Relaxed structures: P42/mnm GeO2(100) on I4/mmm CaO2(001)

5 cells of GeO2(100) on 6 of CaO2(001), with [012] along [120]; the film is strained by +1.8% and −0.2% in the plane and −0.7% along its normal. The learned potential PET-MAD placed the film on the substrate, for up to three pairs of terminations. DFT then relaxed up to 6 Å on each side of the interface, with the rest of the substrate held and the rest of the film rigid, and the same atoms of each slab alone.

The interface (36 Ca, 40 Ge and 152 O atoms), relaxed in r2SCAN+rVV10:
228
Lattice="3.2731 6.5462 0 -6.5462 6.5462 0 0 0 51.2" pbc="T T F"
O -0.002 3.264 6.675
O -3.276 6.537 6.675
O -0.003 6.537 6.675
O -3.276 9.81 6.675
O -0.003 9.81 6.675
O -3.276 13.084 6.675
Ca -1.639 4.902 7.497
Ca 1.634 4.902 7.497
Ca -4.912 8.175 7.497
Ca -1.639 8.175 7.497
Ca 1.634 8.175 7.497
Ca -1.639 11.449 7.497
O 0 3.267 8.184
O -3.273 6.54 8.184
O 0 6.54 8.184
O -3.273 9.813 8.184
O 0 9.813 8.184
O -3.273 13.086 8.184
O -1.651 4.914 10.037
O 1.622 4.914 10.037
O -4.924 8.188 10.037
O -1.651 8.188 10.037
O 1.622 8.188 10.037
O -1.651 11.461 10.037
Ca -0.01 3.274 10.799
Ca -3.283 6.547 10.799
Ca -0.01 6.547 10.799
Ca 3.264 6.547 10.799
Ca -3.283 9.82 10.799
Ca -0.01 9.82 10.799
O -1.637 1.637 11.534
O -4.91 4.91 11.534
O -1.637 4.91 11.534
O 1.637 4.91 11.534
O -4.91 8.183 11.534
O -1.637 8.183 11.534
O 0 0 13.348
O -3.273 3.273 13.348
O 0 3.273 13.348
O -3.273 6.546 13.348
O 0 6.546 13.348
O -3.273 9.819 13.348
Ca -1.637 1.637 14.1
Ca -4.91 4.91 14.1
Ca -1.637 4.91 14.1
Ca 1.637 4.91 14.1
Ca -4.91 8.183 14.1
Ca -1.637 8.183 14.1
O 0 0 14.851
O -3.273 3.273 14.851
O 0 3.273 14.851
O -3.273 6.546 14.851
O 0 6.546 14.851
O -3.273 9.819 14.851
O -1.637 1.637 16.665
O -4.91 4.91 16.665
O -1.637 4.91 16.665
O 1.637 4.91 16.665
O -4.91 8.183 16.665
O -1.637 8.183 16.665
Ca 0 0 17.416
Ca -3.273 3.273 17.416
Ca 0 3.273 17.416
Ca -3.273 6.546 17.416
Ca 0 6.546 17.416
Ca -3.273 9.819 17.416
O -1.637 1.637 18.168
O -4.91 4.91 18.168
O -1.637 4.91 18.168
O 1.637 4.91 18.168
O -4.91 8.183 18.168
O -1.637 8.183 18.168
O 0 0 19.982
O -3.273 3.273 19.982
O 0 3.273 19.982
O -3.273 6.546 19.982
O 0 6.546 19.982
O -3.273 9.819 19.982
Ca -4.904 4.914 20.682
Ca 1.637 8.175 20.699
Ca -1.646 4.888 20.754
Ca 1.664 4.918 20.805
Ca -4.928 8.171 20.806
Ca -1.625 8.201 20.753
O -0.027 3.26 21.468
O -6.541 6.543 21.476
O -3.256 6.54 21.471
O -0.011 6.541 21.473
O -3.227 9.839 21.469
O 0.003 9.812 21.475
O -4.714 8.313 23.235
O -1.908 4.716 23.283
O 1.478 4.782 23.266
O -1.374 8.352 23.301
O -5.174 5.19 23.592
O 1.93 7.875 23.55
Ca -0.044 3.209 23.901
Ca 0.05 6.545 23.874
Ca -3.301 6.554 23.878
Ca -3.23 9.877 23.933
Ca -3.281 3.283 24.539
O 1.639 4.875 24.735
O -1.539 4.969 24.715
O -1.724 8.133 24.744
O -4.921 8.21 24.696
Ca -3.271 13.087 24.914
O -4.834 4.913 25.036
O 1.584 8.21 24.98
O -3.368 3.473 27.128
O -2.762 8.761 27.134
O -0.708 4.737 27.19
O 1.911 6.095 27.193
O -5.4 7.396 27.178
Ge -2.288 4.608 28.104
Ge 0.333 5.899 28.118
Ge -4.286 8.544 28.107
Ge -1.666 9.864 28.108
Ge -0.362 0.712 28.202
O 0.487 2.308 28.911
O -4.096 4.911 28.87
O -1.474 6.232 28.866
O 1.142 7.541 28.898
O -3.446 10.154 28.912
O -1.774 3.535 29.488
O 0.853 4.852 29.509
O -3.736 7.452 29.466
O -1.114 8.771 29.467
O -3.075 12.698 29.521
Ge -0.057 3.387 30.321
Ge -4.63 5.99 30.308
Ge -2.019 7.308 30.291
Ge 0.592 8.623 30.312
Ge -3.978 11.225 30.325
O -0.984 1.96 31.149
O -2.941 5.883 31.134
O -0.328 7.196 31.14
O -4.913 9.812 31.158
O -2.284 11.119 31.153
O -3.27 3.272 31.639
O -0.654 4.58 31.642
O 1.968 5.888 31.648
O -5.231 7.2 31.641
O -2.617 8.507 31.632
Ge -0.379 0.76 32.49
Ge -2.342 4.687 32.49
Ge 0.276 5.997 32.49
Ge -4.306 8.615 32.49
Ge -1.688 9.924 32.49
O 0.552 2.176 33.346
O -4.031 4.794 33.346
O -1.412 6.104 33.346
O 1.206 7.413 33.346
O -3.376 10.031 33.346
O -1.739 3.486 33.821
O 0.879 4.795 33.821
O -3.703 7.414 33.821
O -1.085 8.723 33.821
O -3.049 12.651 33.821
Ge -0.051 3.378 34.675
Ge -4.634 5.997 34.675
Ge -2.015 7.306 34.675
Ge 0.603 8.615 34.675
Ge -3.979 11.234 34.675
O -0.982 1.964 35.529
O 1.637 3.273 35.529
O -2.945 5.891 35.529
O -0.327 7.2 35.529
O -2.291 11.128 35.529
O -3.272 3.273 36.004
O -0.654 4.582 36.004
O 1.965 5.892 36.004
O -5.236 7.201 36.004
O -2.617 8.51 36.004
Ge -0.379 0.76 36.858
Ge -2.342 4.687 36.858
Ge 0.276 5.997 36.858
Ge -4.306 8.615 36.858
Ge -1.688 9.924 36.858
O 0.552 2.176 37.714
O -4.031 4.794 37.714
O -1.412 6.104 37.714
O 1.206 7.413 37.714
O -3.376 10.031 37.714
O -1.739 3.486 38.189
O 0.879 4.795 38.189
O -3.703 7.414 38.189
O -1.085 8.723 38.189
O -3.049 12.651 38.189
Ge -0.051 3.378 39.043
Ge -4.634 5.997 39.043
Ge -2.015 7.306 39.043
Ge 0.603 8.615 39.043
Ge -3.979 11.234 39.043
O -0.981 1.965 39.892
O 1.638 3.274 39.892
O -2.945 5.893 39.892
O -0.326 7.202 39.892
O -2.29 11.13 39.892
O -3.271 3.274 40.381
O -0.652 4.584 40.381
O 1.966 5.893 40.381
O -5.235 7.202 40.381
O -2.616 8.511 40.381
Ge -0.38 0.761 41.225
Ge -2.344 4.688 41.225
Ge 0.275 5.998 41.225
Ge -4.307 8.616 41.225
Ge -1.689 9.925 41.225
O 0.522 2.229 42.042
O -4.06 4.848 42.042
O -1.442 6.157 42.042
O 1.177 7.466 42.042
O -3.406 10.085 42.042
O -1.806 3.614 42.637
O 0.813 4.923 42.637
O -3.77 7.542 42.637
O -1.151 8.851 42.637
O -3.115 12.779 42.637
Ge -0.019 3.303 43.416
Ge -4.602 5.921 43.416
Ge -1.983 7.23 43.416
Ge 0.635 8.54 43.416
Ge -3.947 11.158 43.416
O -1.1 2.19 44.38
O 1.518 3.499 44.38
O -3.064 6.117 44.38
O -0.445 7.427 44.38
O -2.409 11.354 44.38

The strained slab of P42/mnm GeO2(100) alone (40 Ge and 80 O atoms), relaxed in r2SCAN+rVV10:
120
Lattice="3.2731 6.5462 0 -6.5462 6.5462 0 0 0 30.24" pbc="T T F"
O -3.377 3.482 6.507
O -0.759 4.791 6.508
O 1.86 6.1 6.508
O -5.341 7.411 6.507
O -2.722 8.719 6.507
Ge -0.333 0.667 7.471
Ge -2.296 4.596 7.471
Ge 0.322 5.905 7.471
Ge -4.26 8.523 7.471
Ge -1.642 9.833 7.471
O 0.499 2.289 8.25
O -4.083 4.907 8.25
O 1.154 7.526 8.25
O -3.429 10.145 8.249
O -1.465 6.216 8.25
O -1.755 3.523 8.846
O 0.863 4.831 8.846
O -3.719 7.451 8.845
O -1.1 8.759 8.845
O -3.065 12.687 8.846
Ge -0.038 3.363 9.662
Ge -4.62 5.982 9.661
Ge -2.002 7.291 9.661
Ge 0.617 8.6 9.662
Ge -3.966 11.218 9.662
O -0.965 1.949 10.506
O -2.929 5.877 10.506
O -0.311 7.186 10.506
O -4.893 9.805 10.507
O -2.274 11.115 10.506
O -3.258 3.258 10.995
O -0.639 4.567 10.996
O 1.979 5.877 10.995
O -5.222 7.186 10.996
O -2.603 8.495 10.995
Ge -0.365 0.744 11.844
Ge -2.329 4.672 11.844
Ge 0.29 5.981 11.844
Ge -4.293 8.6 11.844
Ge -1.674 9.909 11.844
O 0.565 2.161 12.699
O -4.017 4.779 12.699
O -1.398 6.088 12.699
O 1.22 7.398 12.699
O -3.362 10.016 12.699
O -1.726 3.471 13.174
O 0.893 4.78 13.174
O -3.689 7.399 13.174
O -1.071 8.708 13.174
O -3.035 12.636 13.174
Ge -0.038 3.363 14.028
Ge -4.62 5.982 14.028
Ge -2.002 7.291 14.028
Ge 0.617 8.6 14.028
Ge -3.965 11.219 14.028
O -0.968 1.948 14.883
O -2.932 5.876 14.883
O -0.313 7.185 14.883
O -4.896 9.804 14.883
O -2.277 11.113 14.883
O -3.258 3.258 15.358
O -0.64 4.567 15.358
O 1.979 5.876 15.358
O -5.222 7.186 15.358
O -2.604 8.495 15.358
Ge -0.365 0.744 16.212
Ge -2.329 4.672 16.212
Ge 0.29 5.981 16.212
Ge -4.293 8.6 16.212
Ge -1.674 9.909 16.212
O 0.565 2.161 17.067
O -4.017 4.779 17.067
O -1.398 6.088 17.067
O 1.22 7.398 17.067
O -3.362 10.016 17.067
O -1.726 3.471 17.542
O 0.893 4.78 17.542
O -3.689 7.399 17.542
O -1.071 8.708 17.542
O -3.035 12.636 17.542
Ge -0.038 3.363 18.396
Ge -4.62 5.982 18.396
Ge -2.002 7.291 18.396
Ge 0.617 8.6 18.396
Ge -3.965 11.219 18.396
O -0.967 1.949 19.245
O -2.931 5.877 19.245
O -0.312 7.186 19.245
O -4.895 9.805 19.245
O -2.276 11.114 19.245
O -3.257 3.259 19.735
O -0.638 4.568 19.735
O 1.98 5.878 19.735
O -5.221 7.187 19.735
O -2.602 8.496 19.735
Ge -0.366 0.745 20.579
Ge -2.33 4.673 20.579
Ge 0.289 5.982 20.579
Ge -4.294 8.601 20.579
Ge -1.675 9.91 20.579
O 0.536 2.214 21.395
O -4.047 4.832 21.395
O -1.428 6.141 21.395
O 1.19 7.451 21.395
O -3.392 10.069 21.395
O -1.792 3.599 21.991
O 0.827 4.908 21.991
O -3.756 7.527 21.991
O -1.137 8.836 21.991
O -3.101 12.764 21.991
Ge -0.006 3.287 22.769
Ge -4.588 5.906 22.769
Ge -1.97 7.215 22.769
Ge 0.649 8.524 22.769
Ge -3.933 11.143 22.769
O -1.086 2.174 23.733
O 1.532 3.484 23.733
O -3.05 6.102 23.733
O -0.432 7.411 23.733
O -2.396 11.339 23.733
